Relaxed structures from a DFT study of Ag on Rh's site at the coherent twin boundary on (111) in Rh (Fm-3m)

They can include metastable forms and reference structures, such as a clean host or a free molecule. Learned potentials proposed many of the starting structures, and made any amorphous part.

A guest at one site (AgRh191), relaxed in r2SCAN:
192
Lattice="8.0634 -4.6554 0 0 9.3109 0 0 0 35.1183" pbc="T T T"
Rh 5.376 -3.104 2.186
Rh 1.343 -0.776 2.183
Rh 4.033 -0.776 2.183
Rh 6.722 -0.777 2.192
Rh 0 1.551 2.183
Rh 2.688 1.552 2.188
Rh 5.376 1.551 2.183
Rh 1.344 3.88 2.183
Rh 4.031 3.88 2.183
Rh 6.717 3.878 2.192
Rh 0 6.207 2.186
Rh 2.688 6.21 2.192
Rh 6.721 -3.877 4.383
Rh 5.372 -1.552 4.383
Rh 8.058 -1.548 4.375
Rh 1.343 0.776 4.38
Rh 4.032 0.776 4.38
Rh 6.718 0.779 4.383
Rh 2.688 3.104 4.38
Rh 5.381 3.107 4.375
Rh 1.343 5.428 4.383
Rh 4.033 5.428 4.383
Rh 0.003 7.759 4.383
Rh 2.688 7.752 4.375
Rh 2.688 -0.023 6.54
Rh 1.324 2.339 6.54
Rh 4.052 2.339 6.54
Rh 6.717 -2.325 6.57
Rh 0.009 0.005 6.578
Rh 5.366 0.005 6.578
Rh 8.06 0.001 6.57
Rh 6.722 2.33 6.57
Rh 2.688 4.645 6.578
Rh 5.379 4.656 6.57
Rh 1.345 6.98 6.57
Rh 4.031 6.98 6.57
Rh 5.376 -3.104 8.777
Rh 8.026 -3.106 8.777
Rh 4.053 -0.807 8.777
Rh 6.719 -0.776 8.777
Rh 5.413 1.549 8.777
Ag 2.688 1.552 8.777
Rh 1.327 3.913 8.777
Rh 4.048 3.913 8.777
Rh 6.72 3.88 8.777
Rh 0 6.207 8.777
Rh 2.688 6.207 8.777
Rh 1.323 8.504 8.777
Rh 6.717 -2.325 10.985
Rh 0.009 0.005 10.977
Rh 2.688 -0.023 11.014
Rh 5.366 0.005 10.977
Rh 8.06 0.001 10.985
Rh 1.324 2.339 11.014
Rh 4.052 2.339 11.014
Rh 6.722 2.33 10.985
Rh 2.688 4.645 10.977
Rh 5.379 4.656 10.985
Rh 1.345 6.98 10.985
Rh 4.031 6.98 10.985
Rh 6.721 -3.877 13.171
Rh 5.372 -1.552 13.171
Rh 8.058 -1.548 13.179
Rh 1.343 0.776 13.174
Rh 4.032 0.776 13.174
Rh 6.718 0.779 13.171
Rh 2.688 3.104 13.174
Rh 5.381 3.107 13.179
Rh 1.343 5.428 13.171
Rh 4.033 5.428 13.171
Rh 0.003 7.759 13.171
Rh 2.688 7.752 13.179
Rh 5.376 -3.104 15.369
Rh 1.343 -0.776 15.371
Rh 4.033 -0.776 15.371
Rh 6.722 -0.777 15.363
Rh 0 1.551 15.371
Rh 2.688 1.552 15.367
Rh 5.376 1.551 15.371
Rh 1.344 3.88 15.371
Rh 4.031 3.88 15.371
Rh 6.717 3.878 15.363
Rh 0 6.207 15.369
Rh 2.688 6.21 15.363
Rh 4.031 -2.328 17.562
Rh 6.719 -2.327 17.562
Rh 0 0 17.563
Rh 2.688 0 17.562
Rh 5.376 0 17.563
Rh 1.344 2.328 17.562
Rh 4.032 2.328 17.562
Rh 6.72 2.328 17.562
Rh -0.001 4.655 17.562
Rh 2.688 4.655 17.563
Rh 5.376 4.655 17.562
Rh 1.344 6.983 17.562
Rh 6.719 -3.879 19.756
Rh 2.688 -1.552 19.756
Rh 5.376 -1.552 19.756
Rh 1.345 0.776 19.758
Rh 4.031 0.776 19.758
Rh 6.72 0.776 19.756
Rh 0 3.104 19.756
Rh 2.688 3.103 19.758
Rh 5.376 3.104 19.756
Rh 1.344 5.431 19.756
Rh 4.032 5.431 19.756
Rh 0 7.759 19.756
Rh 5.376 -3.104 21.952
Rh 1.344 -0.776 21.952
Rh 4.032 -0.776 21.952
Rh 6.719 -0.776 21.951
Rh 0 1.552 21.952
Rh 2.688 1.552 21.951
Rh 5.376 1.552 21.952
Rh 1.344 3.88 21.952
Rh 4.032 3.88 21.952
Rh 6.72 3.88 21.951
Rh 0 6.207 21.952
Rh 2.688 6.207 21.951
Rh 4.032 -2.328 24.138
Rh 6.72 -2.328 24.138
Rh 0 0 24.138
Rh 2.688 0 24.137
Rh 5.376 0 24.138
Rh 1.344 2.327 24.137
Rh 4.031 2.327 24.137
Rh 6.72 2.328 24.138
Rh 0 4.655 24.138
Rh 2.688 4.656 24.138
Rh 5.376 4.655 24.138
Rh 1.344 6.983 24.138
Rh 6.72 -3.879 26.336
Rh 2.688 -1.552 26.336
Rh 5.375 -1.552 26.336
Rh 1.344 0.776 26.336
Rh 4.032 0.776 26.336
Rh 6.719 0.776 26.336
Rh 0 3.104 26.336
Rh 2.688 3.104 26.336
Rh 5.376 3.104 26.336
Rh 1.344 5.431 26.336
Rh 4.032 5.431 26.336
Rh 0 7.759 26.336
Rh 4.032 -2.328 28.535
Rh 6.72 -2.328 28.535
Rh 0 0 28.535
Rh 2.688 0 28.535
Rh 5.376 0 28.535
Rh 1.344 2.327 28.535
Rh 4.031 2.327 28.535
Rh 6.72 2.328 28.535
Rh 0 4.655 28.535
Rh 2.688 4.656 28.535
Rh 5.376 4.655 28.535
Rh 1.344 6.983 28.535
Rh 5.376 -3.104 30.721
Rh 1.344 -0.776 30.721
Rh 4.032 -0.776 30.721
Rh 6.719 -0.776 30.722
Rh 0 1.552 30.721
Rh 2.688 1.552 30.722
Rh 5.376 1.552 30.721
Rh 1.344 3.88 30.721
Rh 4.032 3.88 30.721
Rh 6.72 3.88 30.722
Rh 0 6.207 30.721
Rh 2.688 6.207 30.722
Rh 6.719 -3.879 32.917
Rh 2.688 -1.552 32.917
Rh 5.376 -1.552 32.917
Rh 1.345 0.776 32.915
Rh 4.031 0.776 32.915
Rh 6.72 0.776 32.917
Rh 0 3.104 32.917
Rh 2.688 3.103 32.915
Rh 5.376 3.104 32.917
Rh 1.344 5.431 32.917
Rh 4.032 5.431 32.917
Rh 0 7.759 32.917
Rh 4.031 -2.328 35.11
Rh 6.719 -2.327 35.11
Rh 0 0 35.11
Rh 2.688 0 35.111
Rh 5.376 0 35.11
Rh 1.344 2.328 35.111
Rh 4.032 2.328 35.111
Rh 6.72 2.328 35.11
Rh -0.001 4.655 35.11
Rh 2.688 4.655 35.11
Rh 5.376 4.655 35.11
Rh 1.344 6.983 35.11

A guest at one site (AgRh191), relaxed in r2SCAN:
192
Lattice="8.0634 -4.6554 0 0 9.3109 0 0 0 35.1183" pbc="T T T"
Rh 4.034 -2.329 -0.002
Rh 4.029 2.326 -0.002
Rh 0 4.658 -0.002
Rh 5.372 -3.101 2.181
Rh 1.344 -0.776 2.181
Rh 4.03 -0.774 2.188
Rh 6.718 -0.778 2.188
Rh 0 1.552 2.181
Rh 2.692 1.554 2.181
Rh 5.378 1.552 2.188
Rh 1.345 3.877 2.188
Rh 4.033 3.882 2.188
Rh 6.719 3.879 2.181
Rh 0 6.203 2.181
Rh 2.685 6.208 2.188
Rh 6.697 -3.866 4.347
Rh 1.367 0.789 4.347
Rh 0 7.733 4.347
Rh 5.371 -1.551 4.383
Rh 2.678 -1.546 4.393
Rh 4.035 0.78 4.383
Rh 6.721 0.771 4.383
Rh 0 3.093 4.393
Rh 2.693 3.105 4.383
Rh 5.385 3.109 4.393
Rh 1.342 5.426 4.383
Rh 4.028 5.435 4.383
Rh 4.031 -2.327 6.579
Rh 6.702 -2.298 6.578
Ag 0 0 6.572
Rh 2.722 0 6.578
Rh 5.376 0 6.575
Rh 4.032 2.328 6.579
Rh 6.703 2.298 6.578
Rh 1.362 2.357 6.578
Rh 0 4.655 6.579
Rh 2.688 4.655 6.575
Rh 5.341 4.656 6.578
Rh 1.361 6.953 6.578
Rh 5.382 -3.107 8.776
Rh 1.359 -0.785 8.817
Rh 4.033 -0.778 8.784
Rh 6.72 -0.773 8.784
Rh 2.682 1.548 8.776
Rh 0 1.57 8.817
Rh 5.373 1.551 8.784
Rh 1.343 3.882 8.784
Rh 4.03 3.878 8.784
Rh 6.704 3.871 8.817
Rh 0 6.214 8.776
Rh 2.69 6.207 8.784
Rh 4.033 -2.329 10.984
Rh 6.717 -2.325 10.988
Rh 0 0 10.977
Rh 2.691 0.001 10.988
Rh 5.376 0 10.985
Rh 1.346 2.33 10.988
Rh 4.03 2.327 10.984
Rh 6.718 2.325 10.988
Rh 0 4.657 10.984
Rh 2.688 4.655 10.985
Rh 5.372 4.656 10.988
Rh 1.345 6.98 10.988
Rh 6.72 -3.88 13.172
Rh 2.689 -1.552 13.174
Rh 5.376 -1.552 13.17
Rh 1.344 0.776 13.172
Rh 4.031 0.775 13.17
Rh 6.719 0.777 13.17
Rh 0 3.105 13.174
Rh 2.687 3.104 13.17
Rh 5.375 3.103 13.174
Rh 1.344 5.432 13.17
Rh 4.032 5.431 13.17
Rh 0 7.759 13.172
Rh 5.375 -3.103 15.366
Rh 1.344 -0.776 15.367
Rh 4.031 -0.776 15.368
Rh 6.719 -0.776 15.368
Rh 0 1.552 15.367
Rh 2.688 1.552 15.366
Rh 5.376 1.552 15.368
Rh 1.344 3.879 15.368
Rh 4.032 3.88 15.368
Rh 6.72 3.88 15.367
Rh 0 6.207 15.366
Rh 2.687 6.207 15.368
Rh 4.032 -2.328 17.561
Rh 6.72 -2.328 17.562
Rh 0 0 17.561
Rh 2.688 0 17.562
Rh 5.376 0 17.56
Rh 1.344 2.328 17.562
Rh 4.032 2.328 17.561
Rh 6.72 2.328 17.562
Rh 0 4.656 17.561
Rh 2.688 4.655 17.56
Rh 5.376 4.655 17.562
Rh 1.344 6.983 17.562
Rh 6.719 -3.879 19.755
Rh 2.688 -1.552 19.756
Rh 5.376 -1.552 19.755
Rh 1.344 0.776 19.755
Rh 4.032 0.776 19.755
Rh 6.719 0.776 19.755
Rh 0 3.103 19.756
Rh 2.688 3.104 19.755
Rh 5.376 3.104 19.756
Rh 1.344 5.431 19.755
Rh 4.032 5.431 19.755
Rh 0 7.759 19.755
Rh 5.376 -3.104 21.95
Rh 1.344 -0.776 21.95
Rh 4.032 -0.776 21.95
Rh 6.72 -0.776 21.95
Rh 0 1.552 21.95
Rh 2.688 1.552 21.95
Rh 5.376 1.552 21.95
Rh 1.344 3.88 21.95
Rh 4.032 3.88 21.95
Rh 6.719 3.879 21.95
Rh 0 6.207 21.95
Rh 2.688 6.207 21.95
Rh 4.032 -2.328 24.136
Rh 6.72 -2.328 24.136
Rh 0 0 24.136
Rh 2.688 0 24.136
Rh 5.376 0 24.136
Rh 1.344 2.328 24.136
Rh 4.032 2.328 24.136
Rh 6.72 2.328 24.136
Rh 0 4.655 24.136
Rh 2.688 4.655 24.136
Rh 5.376 4.655 24.136
Rh 1.344 6.983 24.136
Rh 6.72 -3.88 26.336
Rh 2.688 -1.552 26.335
Rh 5.376 -1.552 26.335
Rh 1.344 0.776 26.336
Rh 4.032 0.776 26.335
Rh 6.72 0.776 26.335
Rh 0 3.104 26.335
Rh 2.688 3.104 26.335
Rh 5.376 3.104 26.335
Rh 1.344 5.431 26.335
Rh 4.032 5.431 26.335
Rh 0 7.759 26.336
Rh 4.032 -2.328 28.535
Rh 6.719 -2.327 28.533
Rh 0 0 28.535
Rh 2.688 0 28.533
Rh 5.376 0 28.534
Rh 1.344 2.328 28.533
Rh 4.032 2.328 28.535
Rh 6.719 2.327 28.533
Rh 0 4.655 28.535
Rh 2.688 4.655 28.534
Rh 5.375 4.656 28.533
Rh 1.344 6.983 28.533
Rh 5.376 -3.104 30.721
Rh 1.344 -0.776 30.718
Rh 4.032 -0.776 30.721
Rh 6.719 -0.776 30.721
Rh 0 1.551 30.718
Rh 2.688 1.552 30.721
Rh 5.376 1.552 30.721
Rh 1.344 3.879 30.721
Rh 4.032 3.88 30.721
Rh 6.72 3.88 30.718
Rh 0 6.207 30.721
Rh 2.688 6.207 30.721
Rh 6.72 -3.88 32.915
Rh 2.687 -1.552 32.914
Rh 5.375 -1.552 32.916
Rh 1.344 0.776 32.915
Rh 4.032 0.777 32.916
Rh 6.72 0.775 32.916
Rh 0 3.103 32.914
Rh 2.689 3.104 32.916
Rh 5.376 3.104 32.914
Rh 1.344 5.431 32.916
Rh 4.031 5.432 32.916
Rh 0 7.759 32.915
Rh 6.72 -2.326 35.107
Rh 0 0 35.109
Rh 2.689 -0.001 35.107
Rh 5.376 0 35.109
Rh 1.344 2.329 35.107
Rh 6.718 2.327 35.107
Rh 2.688 4.655 35.109
Rh 5.375 4.654 35.107
Rh 1.345 6.983 35.107

A guest at one site (AgRh191), relaxed in r2SCAN:
192
Lattice="8.0634 -4.6554 0 0 9.3109 0 0 0 35.1183" pbc="T T T"
Rh 5.373 -3.1 2.187
Rh 8.042 -3.091 2.152
Rh 4.023 -0.771 2.195
Rh 6.715 -0.775 2.187
Rh 2.709 1.564 2.152
Rh 5.378 1.556 2.187
Rh 1.344 3.869 2.195
Rh 4.036 3.88 2.187
Rh 6.728 3.885 2.195
Rh 0.002 6.203 2.187
Rh 2.686 6.203 2.187
Rh 1.344 8.51 2.152
Rh 5.375 -1.552 4.39
Rh 8.046 -1.521 4.39
Ag 1.344 0.776 4.384
Rh 4.067 0.776 4.39
Rh 6.72 0.776 4.39
Rh 2.706 3.134 4.39
Rh 5.376 3.104 4.39
Rh 8.046 3.073 4.39
Rh 1.344 5.431 4.39
Rh 4.032 5.431 4.39
Rh 6.684 5.431 4.39
Rh 2.706 7.728 4.39
Rh 4.037 -2.328 6.583
Rh 6.728 -2.332 6.574
Rh 2.707 -0.011 6.617
Rh 5.378 -0.004 6.583
Rh 1.344 2.349 6.617
Rh 4.024 2.323 6.574
Rh 6.715 2.327 6.583
Rh 8.045 4.645 6.617
Rh 0.002 4.66 6.583
Rh 2.686 4.66 6.583
Rh 5.373 4.651 6.583
Rh 1.344 6.993 6.574
Rh 8.061 -3.102 8.791
Rh 4.033 -0.777 8.791
Rh 6.722 -0.776 8.782
Rh 5.375 1.55 8.782
Rh 2.69 1.553 8.791
Rh 8.062 1.554 8.782
Rh 1.344 3.881 8.791
Rh 4.029 3.88 8.782
Rh 6.718 3.879 8.791
Rh 2.689 6.209 8.782
Rh 5.377 6.205 8.782
Rh 1.344 8.532 8.791
Rh 4.033 -2.328 10.982
Rh 6.719 -2.327 10.984
Rh 0 0 10.988
Rh 2.688 0 10.988
Rh 5.376 -0.001 10.982
Rh 1.344 2.328 10.988
Rh 4.033 2.328 10.984
Rh 6.718 2.328 10.982
Rh 0.001 4.656 10.982
Rh 2.687 4.656 10.982
Rh 5.375 4.654 10.982
Rh 1.344 6.982 10.984
Rh 6.719 -3.879 13.171
Rh 2.688 -1.553 13.171
Rh 5.376 -1.552 13.169
Rh 1.344 0.776 13.171
Rh 4.033 0.776 13.171
Rh 6.72 0.776 13.171
Rh -0.001 3.104 13.171
Rh 2.688 3.104 13.171
Rh 5.376 3.104 13.169
Rh 1.344 5.431 13.169
Rh 4.032 5.431 13.171
Rh 0 7.758 13.171
Rh 5.376 -3.103 15.366
Rh 1.344 -0.776 15.366
Rh 4.032 -0.776 15.365
Rh 6.719 -0.776 15.366
Rh 0 1.552 15.366
Rh 2.688 1.552 15.366
Rh 5.375 1.552 15.366
Rh 1.344 3.88 15.365
Rh 4.032 3.879 15.366
Rh 6.719 3.879 15.365
Rh 0 6.207 15.366
Rh 2.687 6.207 15.366
Rh 4.032 -2.328 17.56
Rh 6.719 -2.328 17.559
Rh 0 0 17.56
Rh 2.688 0 17.56
Rh 5.376 0 17.56
Rh 1.344 2.328 17.56
Rh 4.032 2.328 17.559
Rh 6.719 2.328 17.56
Rh 0 4.655 17.56
Rh 2.688 4.655 17.56
Rh 5.376 4.655 17.56
Rh 1.344 6.983 17.559
Rh 6.72 -3.88 19.754
Rh 2.688 -1.552 19.754
Rh 5.375 -1.552 19.754
Rh 1.344 0.776 19.754
Rh 4.032 0.776 19.754
Rh 6.72 0.776 19.754
Rh 0 3.104 19.754
Rh 2.688 3.104 19.754
Rh 5.376 3.104 19.754
Rh 1.344 5.431 19.754
Rh 4.032 5.431 19.754
Rh 0 7.759 19.754
Rh 5.376 -3.104 21.949
Rh 1.344 -0.776 21.949
Rh 4.032 -0.776 21.949
Rh 6.72 -0.776 21.949
Rh 0 1.552 21.949
Rh 2.688 1.552 21.949
Rh 5.376 1.552 21.949
Rh 1.344 3.88 21.949
Rh 4.032 3.879 21.949
Rh 6.719 3.879 21.949
Rh 0 6.207 21.949
Rh 2.688 6.207 21.949
Rh 4.032 -2.328 24.135
Rh 6.719 -2.328 24.135
Rh 0 0 24.135
Rh 2.688 0 24.135
Rh 5.376 0 24.135
Rh 1.344 2.328 24.135
Rh 4.032 2.328 24.135
Rh 6.719 2.328 24.135
Rh 0 4.656 24.135
Rh 2.688 4.656 24.135
Rh 5.376 4.655 24.135
Rh 1.344 6.983 24.135
Rh 6.719 -3.88 26.333
Rh 2.688 -1.552 26.333
Rh 5.375 -1.552 26.335
Rh 1.344 0.776 26.334
Rh 4.032 0.776 26.333
Rh 6.72 0.776 26.333
Rh 0 3.104 26.333
Rh 2.688 3.104 26.333
Rh 5.376 3.104 26.335
Rh 1.344 5.431 26.335
Rh 4.032 5.431 26.333
Rh 0 7.759 26.333
Rh 4.032 -2.328 28.533
Rh 6.719 -2.328 28.533
Rh 0 0 28.531
Rh 2.687 0 28.531
Rh 5.376 0 28.533
Rh 1.344 2.327 28.531
Rh 4.032 2.328 28.533
Rh 6.72 2.328 28.533
Rh 0 4.655 28.533
Rh 2.688 4.655 28.533
Rh 5.376 4.656 28.533
Rh 1.344 6.983 28.533
Rh 5.375 -3.103 30.719
Rh 1.344 -0.776 30.718
Rh 4.031 -0.776 30.718
Rh 6.719 -0.776 30.719
Rh 0 1.552 30.718
Rh 2.688 1.552 30.718
Rh 5.376 1.552 30.719
Rh 1.344 3.879 30.718
Rh 4.032 3.88 30.719
Rh 6.72 3.88 30.718
Rh 0 6.207 30.719
Rh 2.688 6.207 30.719
Rh 2.689 -1.552 32.911
Rh 5.378 -1.553 32.92
Rh 1.344 0.776 32.913
Rh 4.033 0.775 32.911
Rh 6.72 0.776 32.914
Rh 0 3.105 32.911
Rh 2.687 3.105 32.911
Rh 5.374 3.102 32.92
Rh 8.062 3.103 32.911
Rh 1.344 5.434 32.92
Rh 4.032 5.431 32.914
Rh 6.719 5.43 32.911
Rh 6.716 -2.326 35.104
Rh -0.001 0 35.105
Rh 2.688 0 35.105
Rh 5.374 0.002 35.111
Rh 8.062 -0.002 35.111
Rh 1.344 2.328 35.105
Rh 4.035 2.33 35.104
Rh 6.722 2.328 35.111
Rh 2.689 4.653 35.111
Rh 5.377 4.658 35.111
Rh 1.344 6.979 35.104
Rh 4.029 6.983 35.111

A guest at one site (AgRh191), relaxed in r2SCAN:
192
Lattice="8.0634 -4.6554 0 0 9.3109 0 0 0 35.1183" pbc="T T T"
Rh 0.009 0.005 0.001
Rh 5.367 0.005 0.001
Rh 2.688 4.645 0.001
Rh 5.376 -3.104 2.193
Rh 8.027 -3.104 2.193
Rh 4.05 -0.807 2.193
Rh 6.72 -0.776 2.193
Ag 2.688 1.552 2.194
Rh 5.412 1.552 2.193
Rh 1.326 3.911 2.193
Rh 4.05 3.911 2.193
Rh 6.719 3.879 2.193
Rh 0 6.207 2.193
Rh 2.688 6.208 2.193
Rh 1.326 8.504 2.193
Rh 5.38 -1.552 4.396
Rh 2.688 -1.541 4.387
Rh 1.323 0.764 4.43
Rh 4.053 0.764 4.43
Rh 6.722 0.772 4.396
Rh 0.009 3.098 4.387
Rh 2.688 3.128 4.43
Rh 5.366 3.098 4.387
Rh 8.059 3.103 4.396
Rh 1.346 5.436 4.396
Rh 4.03 5.436 4.396
Rh 6.717 5.428 4.396
Rh 4.033 -2.325 6.582
Rh 6.721 -2.33 6.582
Rh 2.688 0 6.588
Rh 5.381 -0.003 6.59
Rh 1.344 2.328 6.588
Rh 4.032 2.328 6.588
Rh 6.718 2.325 6.582
Rh 0.003 4.655 6.582
Rh 2.688 4.661 6.59
Rh 5.373 4.655 6.582
Rh 8.058 4.652 6.59
Rh 1.343 6.986 6.582
Rh 5.376 -3.104 8.785
Rh 1.344 -0.776 8.786
Rh 4.032 -0.776 8.786
Rh 6.719 -0.775 8.778
Rh 0 1.552 8.786
Rh 2.688 1.552 8.783
Rh 5.376 1.552 8.786
Rh 1.344 3.88 8.786
Rh 4.032 3.88 8.786
Rh 6.721 3.88 8.778
Rh 0 6.207 8.785
Rh 2.688 6.206 8.778
Rh 6.719 -2.327 10.983
Rh 0 0 10.983
Rh 2.688 0 10.983
Rh 5.376 0 10.983
Rh 8.062 0 10.983
Rh 1.344 2.328 10.983
Rh 4.032 2.328 10.983
Rh 6.72 2.328 10.983
Rh 2.688 4.655 10.983
Rh 5.377 4.656 10.983
Rh 1.344 6.982 10.983
Rh 4.032 6.982 10.983
Rh 6.719 -3.88 13.169
Rh 2.688 -1.552 13.168
Rh 5.376 -1.552 13.169
Rh 1.344 0.776 13.169
Rh 4.032 0.776 13.169
Rh 6.72 0.776 13.169
Rh 0 3.104 13.168
Rh 2.688 3.104 13.169
Rh 5.376 3.104 13.168
Rh 1.344 5.432 13.169
Rh 4.032 5.432 13.169
Rh 0 7.759 13.169
Rh 5.376 -3.104 15.365
Rh 1.344 -0.776 15.364
Rh 4.032 -0.776 15.364
Rh 6.719 -0.776 15.363
Rh 0 1.552 15.364
Rh 2.688 1.552 15.364
Rh 5.376 1.552 15.364
Rh 1.344 3.879 15.364
Rh 4.032 3.879 15.364
Rh 6.72 3.88 15.363
Rh 0 6.207 15.365
Rh 2.688 6.207 15.363
Rh 4.032 -2.328 17.558
Rh 6.72 -2.328 17.558
Rh 0 0 17.558
Rh 2.688 0 17.558
Rh 5.376 0 17.558
Rh 1.344 2.328 17.558
Rh 4.032 2.328 17.558
Rh 6.719 2.328 17.558
Rh 0 4.655 17.558
Rh 2.688 4.655 17.558
Rh 5.376 4.655 17.558
Rh 1.344 6.983 17.558
Rh 6.72 -3.88 19.752
Rh 2.688 -1.552 19.752
Rh 5.376 -1.552 19.752
Rh 1.344 0.776 19.752
Rh 4.032 0.776 19.752
Rh 6.72 0.776 19.752
Rh 0 3.104 19.752
Rh 2.688 3.104 19.752
Rh 5.376 3.104 19.752
Rh 1.344 5.431 19.752
Rh 4.032 5.431 19.752
Rh 0 7.759 19.752
Rh 5.376 -3.104 21.948
Rh 1.344 -0.776 21.948
Rh 4.032 -0.776 21.948
Rh 6.72 -0.776 21.947
Rh 0 1.552 21.948
Rh 2.688 1.552 21.947
Rh 5.376 1.552 21.948
Rh 1.344 3.88 21.948
Rh 4.032 3.88 21.948
Rh 6.72 3.88 21.947
Rh 0 6.207 21.948
Rh 2.688 6.207 21.947
Rh 4.032 -2.328 24.134
Rh 6.719 -2.328 24.134
Rh 0 0 24.133
Rh 2.688 0 24.133
Rh 5.376 0 24.133
Rh 1.344 2.328 24.133
Rh 4.032 2.328 24.133
Rh 6.72 2.328 24.134
Rh 0 4.655 24.134
Rh 2.688 4.655 24.133
Rh 5.376 4.655 24.134
Rh 1.344 6.983 24.134
Rh 6.719 -3.879 26.333
Rh 2.688 -1.552 26.333
Rh 5.375 -1.552 26.333
Rh 1.344 0.776 26.33
Rh 4.032 0.776 26.33
Rh 6.72 0.776 26.333
Rh 0 3.104 26.333
Rh 2.688 3.104 26.33
Rh 5.376 3.104 26.333
Rh 1.343 5.431 26.333
Rh 4.032 5.431 26.333
Rh 0 7.759 26.333
Rh 6.719 -2.327 28.532
Rh 0 0 28.531
Rh 2.688 0 28.531
Rh 5.376 0 28.531
Rh 8.063 0 28.532
Rh 1.344 2.328 28.531
Rh 4.031 2.328 28.531
Rh 6.72 2.328 28.532
Rh 2.688 4.655 28.531
Rh 5.376 4.656 28.532
Rh 1.344 6.982 28.532
Rh 4.031 6.982 28.532
Rh 5.376 -3.104 30.718
Rh 8.063 -3.105 30.715
Rh 4.033 -0.776 30.715
Rh 6.722 -0.777 30.724
Rh 2.688 1.552 30.717
Rh 5.377 1.551 30.715
Rh 1.344 3.881 30.715
Rh 4.031 3.881 30.715
Rh 6.717 3.878 30.724
Rh 0 6.207 30.718
Rh 2.688 6.21 30.724
Rh 1.343 8.535 30.715
Rh 6.721 -3.877 32.915
Rh 5.373 -1.552 32.915
Rh 8.06 -1.55 32.908
Rh 1.343 0.776 32.91
Rh 4.032 0.776 32.91
Rh 6.718 0.778 32.915
Rh 2.688 3.104 32.91
Rh 5.379 3.106 32.908
Rh 1.343 5.429 32.915
Rh 4.033 5.429 32.915
Rh 0.003 7.759 32.915
Rh 2.688 7.755 32.908
Rh 6.717 -2.324 35.11
Rh 2.688 -0.024 35.076
Rh 8.059 0.001 35.11
Rh 1.323 2.339 35.076
Rh 4.052 2.339 35.076
Rh 6.722 2.332 35.11
Rh 5.38 4.656 35.11
Rh 1.346 6.979 35.11
Rh 4.03 6.979 35.11
